Relaxed point defects in Zn2HgMgS4 (I-4)

Each is one defect in a periodic cell, named by the atoms that it adds and removes. Nearby atoms may have rearranged, and its site needn't be the most stable one. Unless it was free, the lattice is the bulk crystal's, which may come from another functional.

Zn in place of one S atom (Hg6Mg6S23Zn13, charge +4), loosely relaxed in r2SCAN:
48
Lattice="2.809 -8.4269 -5.5181 2.809 8.4269 -5.5181 8.4269 -2.809 5.5181" pbc="T T T"
Zn 5.789 -2.754 -8.412
Mg 8.687 -0.272 -7.942
Zn 5.376 3.149 -7.805
S 4.072 -4.194 -6.895
S 7.026 -1.589 -6.862
S 4.235 1.48 -6.915
Hg 6.041 -5.385 -5.783
Zn 8.437 -2.843 -5.471
Zn 2.881 -2.567 -5.523
Zn 2.842 2.746 -5.523
Hg 5.681 0.048 -5.36
Hg 10.735 0.073 -5.367
Zn 8.432 2.842 -5.449
Hg 5.595 5.589 -5.378
S 12.824 -4.181 -4.082
S 7.179 -4.159 -4.017
S 9.656 -1.542 -3.967
S 4.126 -1.441 -4.04
S 7.268 1.448 -4.046
S 4.094 4.061 -4.049
Zn 8.269 5.481 -2.898
Zn 8.52 -5.629 -2.793
Zn 2.795 -0.025 -2.767
Mg 11.182 2.802 -2.772
Mg 5.632 -2.787 -2.723
Mg 11.303 -2.833 -2.736
Mg 5.699 2.749 -2.737
Zn 8.432 -0.005 -2.65
S 6.963 -6.787 -1.462
S 9.905 -4.355 -1.453
S 1.413 -1.376 -1.461
S 4.27 1.202 -1.451
S 9.938 -9.876 -1.362
S 4.318 -4.307 -1.352
S 6.962 -1.258 -1.401
S 9.962 1.229 -1.418
S 6.991 4.35 -1.383
Zn 10.96 5.197 -0.359
Zn 10.916 -8.206 -0.248
Hg 8.425 -2.806 -0.078
Hg 8.463 2.734 -0.058
Zn 5.65 0.015 -0.002
S 10.039 -7.001 1.428
S 6.922 -4.23 1.436
S 10.04 -1.452 1.357
S 4.375 -1.329 1.424
S 6.898 1.36 1.391
Mg 8.462 -0.095 2.468

Zn in place of one S atom (Hg6Mg6S23Zn13, charge -2), relaxed in r2SCAN:
48
Lattice="2.809 -8.4269 -5.5181 2.809 8.4269 -5.5181 8.4269 -2.809 5.5181" pbc="T T T"
Zn 5.53 -2.774 -8.257
Zn 6.002 2.455 -7.656
S 7.1 -1.422 -7.078
S 4.256 -4.148 -6.922
S 4.015 1.537 -6.768
Zn 2.871 -2.91 -5.572
Zn 8.427 -2.707 -5.614
Hg 5.623 -0.06 -5.523
Hg 5.75 -6.222 -5.064
Zn 3.446 -6.872 -4.244
S 12.748 -4.167 -4.2
S 7.23 -4.002 -4.143
S 4.067 -1.5 -4.122
S 9.736 -1.416 -4.145
S 7.202 1.467 -4.138
S 4.008 4.219 -4.109
Mg 5.61 2.844 -2.875
Mg 5.456 -7.986 -2.82
Zn 8.417 -5.487 -2.829
Mg 5.622 -2.827 -2.781
Mg 11.29 -2.773 -2.811
Zn 2.82 0.011 -2.828
Zn 8.425 -0.02 -2.786
S 4.384 1.213 -1.653
S 1.278 -1.28 -1.62
S 9.959 -4.354 -1.456
S 9.845 1.292 -1.469
S 6.923 4.389 -1.528
S 7.041 -6.767 -1.407
S 6.987 -1.283 -1.433
S 4.282 -4.162 -1.211
Hg 8.476 -2.844 -0.06
Zn 5.564 0.005 -0.076
Hg 8.533 -8.36 0.002
Zn 5.684 -5.554 0.025
Hg 2.645 -2.598 0.042
Hg 8.345 2.838 -0.005
Zn 11.102 0.053 0.064
S 6.921 -4.237 1.449
S 4.202 -1.172 1.423
S 6.806 1.368 1.388
S 10.152 -7.083 1.453
S 9.881 -1.327 1.462
Mg 8.479 -5.746 2.629
Zn 5.466 -2.751 2.589
Mg 8.392 0.089 2.787
S 6.89 -1.5 3.86
Zn 8.318 -2.757 5.228

Zn in place of one S atom (Hg6Mg6S23Zn13, charge -4), relaxed in r2SCAN:
48
Lattice="2.809 -8.4269 -5.5181 2.809 8.4269 -5.5181 8.4269 -2.809 5.5181" pbc="T T T"
S 5.529 -0.619 -9.311
Mg 7.886 0.211 -8.446
Zn 5.65 -2.703 -8.172
Zn 5.722 2.722 -8.038
S 4.204 -4.082 -6.962
S 7.23 -1.539 -6.76
S 4.053 1.542 -6.814
Hg 5.645 -0.015 -5.535
Hg 5.371 5.734 -5.472
Zn 8.58 -2.843 -5.42
Hg 5.96 -6.613 -5.004
Zn 3.495 -6.319 -4.666
S 4.065 -1.554 -4.184
S 7.2 -4.136 -4.11
S 7.227 1.439 -4.101
S 3.957 4.148 -4.075
S 9.849 -1.47 -4.007
Mg 11.594 -2.943 -2.986
Zn 2.816 -0.055 -2.902
Mg 5.61 2.813 -2.852
Zn 8.102 5.612 -2.908
Zn 8.375 -5.676 -2.838
Mg 5.601 -2.893 -2.811
Mg 11.011 2.781 -2.803
Zn 8.498 -0.03 -2.695
S 1.278 -1.303 -1.67
S 4.433 1.078 -1.733
S 9.948 -4.349 -1.562
S 6.817 -6.899 -1.51
S 6.97 -1.355 -1.458
S 6.862 4.309 -1.517
S 4.189 -4.193 -1.271
S 9.742 1.35 -1.332
Hg 8.402 -8.355 -0.083
Zn 11.191 -5.686 -0.112
Hg 8.493 -2.918 -0.102
Zn 5.6 -5.607 -0.045
Zn 5.586 -0.074 -0.027
Zn 11.073 0.039 0.01
Hg 8.589 3.412 0.667
S 9.808 -6.828 1.387
S 6.784 -4.199 1.364
S 9.869 -1.375 1.44
S 4.112 -1.261 1.393
S 6.791 1.226 1.427
Mg 8.359 0.009 2.842
S 6.775 -1.584 3.851
Zn 8.544 -2.532 5.037

Zn in place of one S atom (Hg6Mg6S23Zn13, charge +3, atomic moments summing to 0.6 μB), loosely relaxed in r2SCAN:
48
Lattice="2.809 -8.4269 -5.5181 2.809 8.4269 -5.5181 8.4269 -2.809 5.5181" pbc="T T T"
Zn 5.695 -2.827 -8.313
Mg 8.668 -0.223 -8.006
Zn 5.403 3.145 -7.864
S 4.064 -4.066 -6.993
S 7.029 -1.552 -6.911
S 4.219 1.501 -6.933
Zn 2.843 -2.613 -5.585
Zn 3.028 -5.69 -5.501
Zn 8.388 -2.853 -5.519
Hg 10.913 -0.006 -5.469
Zn 2.833 2.765 -5.52
Hg 5.644 -5.76 -5.361
Hg 5.673 0.031 -5.378
Zn 8.429 2.833 -5.443
Hg 5.614 5.594 -5.364
S 7.14 -4.185 -4.08
S 12.835 -4.164 -4.076
S 4.077 -1.441 -4.075
S 4.083 4.098 -4.058
S 9.631 -1.52 -4.042
S 7.203 1.487 -4.031
Zn 8.335 5.494 -2.877
Zn 8.478 -5.589 -2.791
Mg 5.629 -2.785 -2.772
Mg 11.268 -2.801 -2.776
Zn 2.807 0.015 -2.771
Zn 8.428 0.005 -2.713
Mg 5.632 2.794 -2.684
S 9.868 -4.303 -1.465
S 1.427 -1.377 -1.477
S 6.961 -6.8 -1.446
S 4.327 -4.299 -1.364
S 6.96 -1.25 -1.443
S 4.215 1.25 -1.398
S 9.953 1.236 -1.445
S 7.012 4.368 -1.391
S 10.008 -9.823 -1.313
Zn 11.006 5.216 -0.335
Hg 8.424 -2.751 -0.06
Zn 5.641 0.022 -0.052
Hg 8.478 2.751 -0.045
S 10.076 -7.064 1.331
S 6.952 -4.248 1.435
S 9.999 -1.384 1.394
S 4.419 -1.329 1.428
S 6.856 1.392 1.364
Mg 8.434 0.023 2.531
Mg 8.44 -5.665 2.709

Zn in place of one S atom (Hg6Mg6S23Zn13, charge +1, atomic moments summing to 0.6 μB), relaxed in r2SCAN:
48
Lattice="2.809 -8.4269 -5.5181 2.809 8.4269 -5.5181 8.4269 -2.809 5.5181" pbc="T T T"
Zn 5.629 -2.873 -8.216
Zn 5.43 3.109 -7.947
S 7.083 -1.512 -6.982
S 4.135 -4.216 -6.861
S 4.205 1.518 -6.937
Zn 2.879 -2.708 -5.632
Hg 11.032 -0.061 -5.558
Zn 8.383 -2.865 -5.542
Zn 2.812 2.789 -5.52
Zn 8.441 2.824 -5.488
Hg 5.692 -0.021 -5.423
Hg 5.573 5.666 -5.412
Zn 3.108 -5.889 -5.322
Hg 5.55 -6.486 -4.67
S 7.096 -4.21 -4.18
S 12.874 -4.138 -4.079
S 4.067 -1.451 -4.102
S 9.652 -1.5 -4.085
S 7.178 1.501 -4.062
S 4.062 4.14 -4.074
Zn 8.435 -5.528 -2.836
Mg 5.658 -2.814 -2.829
Mg 11.272 -2.795 -2.802
Zn 2.861 0.049 -2.754
Zn 8.431 0.016 -2.759
Mg 5.739 -8.452 -2.715
Mg 5.595 2.809 -2.691
S 9.857 -9.888 -1.522
S 9.902 -4.316 -1.479
S 1.378 -1.261 -1.457
S 6.971 -1.256 -1.469
S 9.93 1.261 -1.454
S 6.999 -6.813 -1.429
S 4.305 -4.285 -1.384
S 4.21 1.315 -1.391
S 7.005 4.378 -1.442
Hg 8.446 -2.77 -0.061
Zn 5.619 0.043 -0.096
Hg 8.479 2.836 -0.022
S 10.036 -7.011 1.346
S 6.934 -4.252 1.403
S 9.983 -1.36 1.402
S 4.403 -1.333 1.392
S 6.863 1.41 1.35
Mg 8.43 0.075 2.598
Mg 8.435 -5.603 2.738
Zn 5.593 -2.847 2.677
Zn 8.366 -2.853 5.386

Zn in place of one S atom (Hg6Mg6S23Zn13, charge -1, atomic moments summing to 0.6 μB), relaxed in r2SCAN:
48
Lattice="2.809 -8.4269 -5.5181 2.809 8.4269 -5.5181 8.4269 -2.809 5.5181" pbc="T T T"
Zn 5.546 -2.845 -8.192
Zn 5.451 2.946 -8.113
S 7.1 -1.382 -7.109
S 4.035 1.59 -6.854
S 4.276 -4.199 -6.801
Zn 2.889 -2.844 -5.579
Zn 8.431 -2.675 -5.629
Hg 5.627 0.024 -5.554
Hg 5.524 5.682 -5.504
Hg 5.894 -6.264 -4.845
Zn 3.544 -6.955 -4.206
S 7.255 -4.007 -4.159
S 9.726 -1.391 -4.156
S 12.7 -4.257 -4.115
S 4.079 -1.437 -4.136
S 7.181 1.49 -4.136
S 4.016 4.197 -4.094
Mg 5.747 -8.249 -2.888
Zn 8.441 -5.493 -2.816
Mg 5.63 -2.802 -2.823
Mg 11.26 -2.756 -2.822
Zn 2.826 0.029 -2.785
Zn 8.435 0.016 -2.8
Mg 5.605 2.84 -2.829
Mg 11.145 2.838 -2.81
S 4.355 1.247 -1.563
S 9.807 -9.97 -1.522
S 9.963 -4.336 -1.466
S 1.32 -1.283 -1.533
S 7.017 -1.285 -1.474
S 6.94 4.4 -1.504
S 7.021 -6.781 -1.423
S 4.231 -4.259 -1.411
S 9.832 1.305 -1.44
Hg 8.496 -2.822 -0.054
Zn 5.636 -0.007 -0.105
Zn 11.084 5.468 -0.142
Hg 8.5 -8.367 -0.025
Zn 5.594 -5.569 -0.043
Hg 8.281 2.797 -0.011
Zn 11.118 0.042 0.058
S 4.35 -1.326 1.342
S 9.938 -6.855 1.425
S 6.858 -4.216 1.366
S 6.825 1.327 1.441
S 9.904 -1.332 1.466
Zn 5.569 -2.779 2.664
Mg 8.439 0.07 2.834

Zn in place of one S atom (Hg6Mg6S23Zn13, charge -3, atomic moments summing to 0.5 μB), loosely relaxed in r2SCAN:
48
Lattice="2.809 -8.4269 -5.5181 2.809 8.4269 -5.5181 8.4269 -2.809 5.5181" pbc="T T T"
S 5.61 -0.573 -9.172
Mg 8.068 0.008 -8.422
Zn 5.373 2.954 -8.283
Zn 5.7 -2.757 -8.113
S 4.199 -4.124 -6.912
S 4.056 1.584 -6.877
S 7.231 -1.572 -6.693
Hg 5.621 0.032 -5.558
Hg 5.477 5.631 -5.52
Zn 8.602 -2.892 -5.398
Hg 5.976 -6.568 -4.847
Zn 3.488 -6.332 -4.753
S 4.056 -1.504 -4.165
S 7.22 -4.163 -4.079
S 7.198 1.46 -4.112
S 3.973 4.166 -4.084
S 9.845 -1.493 -3.993
Mg 11.588 -2.966 -2.976
Zn 2.802 -0.023 -2.854
Zn 8.176 5.62 -2.886
Zn 8.413 -5.686 -2.805
Mg 5.6 -2.878 -2.842
Mg 5.606 2.83 -2.822
Mg 10.937 2.868 -2.766
Zn 8.467 -0.013 -2.727
S 4.373 1.153 -1.661
S 1.284 -1.312 -1.607
S 6.83 -6.927 -1.505
S 9.976 -4.367 -1.549
S 4.145 -4.304 -1.451
S 6.962 -1.345 -1.487
S 6.908 4.325 -1.512
S 9.722 1.35 -1.344
Zn 11.221 -5.673 -0.072
Zn 5.547 -5.614 -0.092
Hg 8.503 -2.892 -0.134
Zn 5.612 -0.039 -0.072
Hg 8.348 -8.376 -0.033
Zn 11.087 0.055 -0.01
Hg 8.706 3.402 0.61
S 6.754 -4.183 1.299
S 4.184 -1.309 1.344
S 9.711 -6.736 1.397
S 9.889 -1.37 1.418
S 6.812 1.266 1.393
Mg 8.382 0.043 2.772
S 6.859 -1.554 3.913
Zn 8.346 -2.789 5.168

One interstitial Mg atom (Hg16Mg17S64Zn32, charge +2), relaxed in r2SCAN:
129
Lattice="0 -11.2359 -11.0363 -11.2359 0 -11.0363 11.2359 0 -11.0363" pbc="T T T"
S -1.418 -9.631 -28.968
Hg 0.01 -11.217 -27.568
Zn 2.806 -8.43 -27.573
S -1.52 -7.07 -26.161
S -4.053 -9.762 -26.135
S 1.547 -9.776 -26.147
Mg -5.617 -8.409 -24.804
Mg 0.003 -8.429 -24.822
Mg 5.608 -8.434 -24.823
Zn 2.806 -5.626 -24.827
S -6.959 -9.986 -23.499
S -1.338 -9.999 -23.511
S 4.259 -9.98 -23.491
S -4.243 -6.875 -23.486
S 1.352 -6.885 -23.489
S -1.265 -4.437 -23.523
Hg -2.816 -8.491 -22.107
Hg 2.806 -8.434 -22.074
Zn -5.647 -5.675 -22.096
Zn 5.616 -5.62 -22.055
Zn 5.568 -11.192 -22.009
Zn 0.047 -5.67 -22.007
S 6.861 -9.824 -20.655
S -1.25 -7.036 -20.656
S -9.98 -9.882 -20.64
S -4.359 -9.894 -20.635
S 1.27 -9.899 -20.641
S -6.878 -6.975 -20.635
S 4.34 -6.965 -20.64
S -4.315 -4.277 -20.617
S 1.296 -4.265 -20.644
S -1.315 -1.352 -20.613
Mg -2.813 -2.816 -19.484
Mg 8.42 -11.031 -19.28
Zn -5.646 -8.466 -19.312
Zn 0.004 -8.475 -19.306
Zn 5.609 -8.386 -19.304
Mg -2.81 -5.828 -19.28
Mg 2.824 -5.613 -19.298
Mg 8.423 -5.613 -19.308
Zn 0.134 -2.818 -19.286
Zn 5.621 -2.815 -19.31
S -7.104 -9.697 -17.974
S -1.462 -9.702 -17.967
S 4.145 -9.68 -17.996
S -9.754 -7.167 -17.979
S 1.469 -7.186 -17.996
S 7.078 -7.16 -17.967
S -1.466 -4.124 -17.988
S 4.158 -4.066 -17.967
S -4.157 -1.503 -17.989
S -4.205 -7.233 -17.934
S -7.094 -4.095 -17.947
S 1.471 -1.526 -17.949
Hg 5.614 -5.617 -16.556
Zn -2.816 -8.472 -16.534
Zn 2.808 -8.432 -16.535
Zn 8.43 -8.391 -16.532
Hg -5.631 -5.646 -16.536
Zn -8.448 -2.819 -16.54
Zn -2.81 -2.815 -16.463
Zn 2.82 -2.809 -16.545
Zn 8.425 -2.812 -16.538
Hg 0.164 -5.819 -16.35
Hg 5.448 -11.053 -16.35
S -4.105 -9.79 -15.127
S 1.542 -9.783 -15.114
S -7.171 -7.085 -15.11
S -1.572 -7.104 -15.097
S 4.071 -7.078 -15.114
S -9.686 -4.187 -15.132
S -4.089 -4.175 -15.119
S 1.552 -4.151 -15.105
S 7.161 -4.16 -15.104
S -7.177 -1.479 -15.1
S -1.534 -1.452 -15.12
S 4.057 -1.442 -15.132
Zn -2.816 -11.212 -13.833
Mg -0.005 -8.453 -13.767
Zn -2.815 -5.612 -13.777
Zn 2.819 -5.626 -13.771
Zn 8.428 -5.646 -13.832
Mg -11.197 -2.814 -13.824
Mg -5.609 -2.817 -13.776
Mg -0.014 -2.813 -13.778
Mg 5.575 -2.813 -13.828
Zn -8.445 -0.001 -13.772
Zn -2.813 -0.021 -13.778
Zn 2.803 -0.001 -13.79
S -1.376 -9.988 -12.451
S -4.286 -6.869 -12.472
S 1.339 -6.879 -12.461
S -6.96 -4.373 -12.469
S -1.351 -4.366 -12.459
S -4.271 -1.266 -12.455
S 1.336 -1.258 -12.469
S 6.876 -1.189 -12.49
S 4.279 -4.357 -12.446
S -9.895 -1.277 -12.443
Hg 8.432 -2.804 -11.572
Zn 0.036 -11.187 -11.067
Hg -2.803 -8.376 -11.069
Hg 2.814 -8.429 -11.061
Hg -8.373 -2.809 -11.061
Hg 2.759 -2.825 -11.072
Zn -0.004 -5.618 -11.023
Hg -2.809 -2.818 -11.034
Zn -5.618 -0.009 -11.023
Zn -0.004 -0.011 -11.019
S -1.264 -6.967 -9.599
S -4.359 -4.27 -9.603
S 1.258 -4.268 -9.598
S -6.881 -1.355 -9.594
S -1.267 -1.357 -9.602
S 4.316 -1.36 -9.613
Zn 0.018 -8.399 -8.276
Mg 2.805 -5.62 -8.282
Zn -0.008 -2.81 -8.274
Zn 5.478 -2.802 -8.251
Mg -8.43 -0.001 -8.282
Mg -2.811 -0.011 -8.271
Mg 2.789 -0.014 -8.264
S -1.469 -4.063 -6.939
S -4.153 -1.563 -6.94
S 1.457 -1.561 -6.932
Hg 0.002 -5.618 -5.57
Hg -5.627 -0.017 -5.567
Hg 0.002 -0.012 -5.518
S -1.548 -1.466 -4.064

One Mg vacancy (Hg16Mg15S64Zn32, charge -2), relaxed in r2SCAN:
127
Lattice="0 -11.2359 -11.0363 -11.2359 0 -11.0363 11.2359 0 -11.0363" pbc="T T T"
Mg -2.795 -11.224 -30.323
Zn -0.004 -8.422 -30.302
S -1.463 -9.684 -28.986
Hg -5.594 -11.211 -27.586
Hg 0.089 -11.096 -27.452
Zn 2.765 -8.463 -27.526
Zn -2.772 -8.384 -27.523
Hg -0.081 -5.761 -27.434
S -4.07 -9.793 -26.143
S 1.525 -9.676 -26.053
S -1.538 -7.167 -26.048
Zn 2.786 -11.173 -24.888
Zn -2.799 -5.668 -24.882
Zn -2.757 -11.225 -24.782
Mg -5.597 -8.421 -24.822
Mg 5.596 -8.424 -24.825
Zn 2.754 -5.627 -24.785
Mg 0.002 -2.823 -24.84
S -1.25 -9.977 -23.608
S 1.249 -6.873 -23.609
S -6.965 -9.975 -23.499
S 4.265 -9.97 -23.485
S -4.268 -6.876 -23.477
S -1.358 -4.362 -23.518
Hg -2.664 -8.501 -22.258
Hg 2.669 -8.347 -22.259
Zn -5.602 -11.223 -22.051
Zn -0.045 -11.199 -22.114
Zn 5.608 -11.222 -22.068
Hg -8.419 -8.43 -22.07
Zn -5.612 -5.623 -22.064
Zn 0.043 -5.65 -22.119
Zn 5.604 -5.627 -22.051
Hg 2.81 -2.826 -22.081
Zn -0.001 0 -22.057
S 1.267 -9.878 -20.676
S -4.328 -9.847 -20.675
S -1.268 -6.969 -20.675
S 4.326 -6.999 -20.675
S -9.979 -9.875 -20.633
S 6.889 -9.887 -20.632
S -6.892 -6.958 -20.629
S -4.351 -4.253 -20.647
S 1.252 -4.261 -20.637
S -1.276 -1.349 -20.642
Zn -0.001 -8.424 -19.366
Mg -2.816 -11.22 -19.337
Mg 2.801 -11.216 -19.342
Zn -5.606 -8.435 -19.33
Zn 5.603 -8.413 -19.331
Mg -8.445 -5.619 -19.287
Mg -2.804 -5.63 -19.342
Mg 2.814 -5.628 -19.337
Mg 8.44 -5.611 -19.287
Zn 0.005 -2.794 -19.303
Mg 2.796 0.001 -19.29
S -7.085 -9.664 -17.985
S -1.461 -9.675 -17.991
S 4.156 -9.691 -17.983
S -9.778 -7.16 -17.952
S -4.156 -7.158 -17.984
S 1.461 -7.174 -17.991
S 7.082 -7.183 -17.986
S -7.075 -4.066 -17.98
S -1.474 -4.072 -17.993
S 4.146 -4.07 -17.988
S -4.162 -1.545 -17.98
S 1.43 -1.524 -17.956
Zn -2.812 -8.423 -16.553
Zn 2.813 -8.427 -16.552
Hg -5.638 -5.637 -16.551
Hg 0.006 -5.608 -16.59
Hg 5.641 -5.616 -16.58
Zn 2.796 -2.793 -16.561
Zn -8.435 -2.815 -16.545
Zn -2.8 -2.797 -16.545
S -4.083 -9.77 -15.127
S 1.539 -9.778 -15.126
S -7.168 -7.055 -15.111
S -1.54 -7.068 -15.128
S 4.08 -7.077 -15.124
S -9.697 -4.16 -15.143
S -4.075 -4.16 -15.131
S 1.541 -4.161 -15.124
S 7.157 -4.147 -15.123
S -7.162 -1.451 -15.131
S 4.071 -1.461 -15.125
S -1.54 -1.448 -15.145
Zn -2.816 -11.23 -13.803
Mg -0.001 -8.423 -13.795
Zn -2.81 -5.61 -13.797
Zn 2.812 -5.618 -13.8
Mg -5.619 -2.807 -13.8
Mg -0.005 -2.786 -13.804
Mg 5.614 -2.803 -13.794
S -1.348 -9.972 -12.463
S -4.271 -6.873 -12.464
S 1.347 -6.877 -12.46
S -6.954 -4.355 -12.466
S -1.342 -4.353 -12.465
S 4.27 -4.359 -12.461
S -9.894 -1.259 -12.463
S -4.283 -1.263 -12.463
S 6.962 -1.251 -12.461
S 1.354 -1.248 -12.48
Hg 2.79 -2.786 -11.083
Hg 8.445 -2.823 -11.081
Hg -2.815 -8.419 -11.036
Zn 0.002 -5.612 -11.021
Hg -2.806 -2.79 -11.041
S -1.261 -6.969 -9.599
S -4.348 -4.273 -9.598
S 1.274 -4.259 -9.607
S -1.254 -1.352 -9.596
S 4.348 -1.355 -9.612
S -6.889 -1.34 -9.598
Zn -5.619 -2.807 -8.28
Zn -0.011 -2.823 -8.262
Zn 5.616 -2.804 -8.281
S -4.148 -1.544 -6.952
S 1.473 -1.543 -6.959
S -1.429 -4.093 -6.911
Hg -0.003 -0.004 -5.554
Zn -2.797 -2.821 -5.524
Hg -5.641 0.001 -5.545
S -1.543 -1.449 -4.089
Zn 2.809 -0.002 -2.76

One Zn vacancy (Hg16Mg16S64Zn31, charge -2), relaxed in r2SCAN:
127
Lattice="0 -11.2359 -11.0363 -11.2359 0 -11.0363 11.2359 0 -11.0363" pbc="T T T"
S -1.477 -9.664 -29.008
Hg -0.001 -11.234 -27.66
Zn -2.813 -8.421 -27.574
Zn 2.808 -8.422 -27.58
S -4.084 -9.776 -26.153
S 1.537 -9.781 -26.158
S -1.548 -7.061 -26.152
Zn 2.812 -11.232 -24.832
Mg -5.637 -8.432 -24.816
Mg -0.002 -8.42 -24.832
S -6.986 -9.971 -23.502
S -1.35 -9.974 -23.496
S 4.276 -9.98 -23.491
S -4.273 -6.872 -23.508
S 1.334 -6.863 -23.495
S -1.363 -4.321 -23.486
Zn 5.662 -11.232 -22.058
Hg -2.825 -8.421 -22.077
Hg 2.814 -8.409 -22.099
Zn -5.621 -5.621 -22.058
Zn -0.008 -5.568 -22.061
Zn 5.613 -5.615 -22.065
Hg -8.546 -8.58 -21.964
Hg -2.696 -2.668 -21.956
S 6.921 -9.87 -20.654
S -6.9 -6.983 -20.67
S -4.348 -4.255 -20.666
S -10.075 -9.946 -20.623
S -4.365 -9.89 -20.641
S 1.266 -9.878 -20.644
S -1.268 -6.963 -20.645
S 4.353 -6.971 -20.629
S 1.269 -4.243 -20.642
S -1.17 -1.288 -20.625
Mg -8.487 -11.205 -19.351
Mg -2.756 -0.027 -19.353
Mg 2.809 -11.233 -19.307
Zn -11.192 -8.447 -19.34
Zn -5.642 -8.417 -19.327
Zn -0.006 -8.421 -19.313
Zn 5.643 -8.444 -19.334
Mg -8.42 -5.631 -19.323
Mg -2.823 -5.605 -19.32
Mg 2.797 -5.6 -19.328
Zn -5.604 -2.816 -19.324
Zn -0.056 -2.783 -19.334
S -7.095 -9.685 -17.987
S -1.464 -9.688 -17.98
S 4.164 -9.682 -17.986
S -4.159 -7.172 -17.988
S 1.464 -7.162 -17.988
S 7.076 -7.162 -17.979
S -9.774 -7.147 -17.961
S -7.085 -4.065 -17.988
S -1.467 -4.09 -17.958
S 4.155 -4.073 -17.978
S 1.472 -1.571 -17.972
S -4.145 -1.55 -17.988
Hg -5.633 -11.227 -16.581
Zn 2.809 -8.426 -16.551
Hg -5.619 -5.618 -16.567
Hg -0.014 -5.638 -16.553
Hg 5.616 -5.618 -16.574
Zn 8.422 -2.809 -16.55
Zn -2.814 -8.43 -16.538
Zn -8.428 -2.808 -16.538
Zn -2.813 -2.814 -16.543
Zn 2.808 -2.816 -16.538
S -4.098 -9.781 -15.135
S 1.554 -9.768 -15.135
S -7.165 -7.07 -15.107
S -1.545 -7.089 -15.108
S 4.078 -7.07 -15.128
S -4.079 -4.161 -15.106
S 1.541 -4.174 -15.116
S 7.152 -4.163 -15.128
S -9.701 -4.144 -15.108
S -7.148 -1.452 -15.136
S -1.543 -1.452 -15.123
S 4.077 -1.46 -15.115
Zn -2.785 -11.188 -13.764
Mg -5.607 -8.417 -13.779
Zn -8.421 -5.592 -13.779
Zn -2.822 -5.639 -13.779
Zn 2.789 -5.647 -13.778
Zn 8.44 -5.588 -13.778
Mg -5.639 -2.816 -13.778
Mg -0.002 -2.812 -13.796
Mg 5.63 -2.803 -13.778
Zn -8.469 -0.047 -13.773
Zn -2.816 -0.002 -13.796
Mg -0.032 -8.488 -13.748
Mg -11.216 -2.746 -13.748
S -1.272 -10.092 -12.47
S 1.356 -6.916 -12.45
S -1.339 -4.37 -12.461
S 4.268 -4.366 -12.472
S -4.282 -1.255 -12.455
S 1.347 -1.262 -12.458
S 6.978 -1.269 -12.457
S -9.978 -1.139 -12.472
S -4.263 -6.888 -12.426
S -6.984 -4.342 -12.425
Hg -2.664 -8.543 -11.184
Hg -8.584 -2.683 -11.181
Hg -2.818 -2.825 -11.064
Zn 0.003 -5.665 -11.027
Hg 2.823 -2.817 -11.04
Zn -5.668 -0.002 -11.024
Zn -0.001 0 -11.026
S -1.279 -6.986 -9.607
S -4.361 -4.26 -9.594
S 1.261 -4.27 -9.61
S -6.928 -1.361 -9.617
S -1.273 -1.355 -9.608
S 4.356 -1.343 -9.604
Mg -2.806 -5.63 -8.291
Zn -5.652 -2.789 -8.298
Zn 0 -2.812 -8.276
Mg -2.816 0 -8.272
S -1.469 -4.073 -6.95
S -4.169 -1.554 -6.951
S 1.457 -1.547 -6.943
Hg 0.011 -5.602 -5.519
Hg -0.005 -0.002 -5.481
Hg 5.629 -0.012 -5.545
S -1.567 -1.464 -4.094
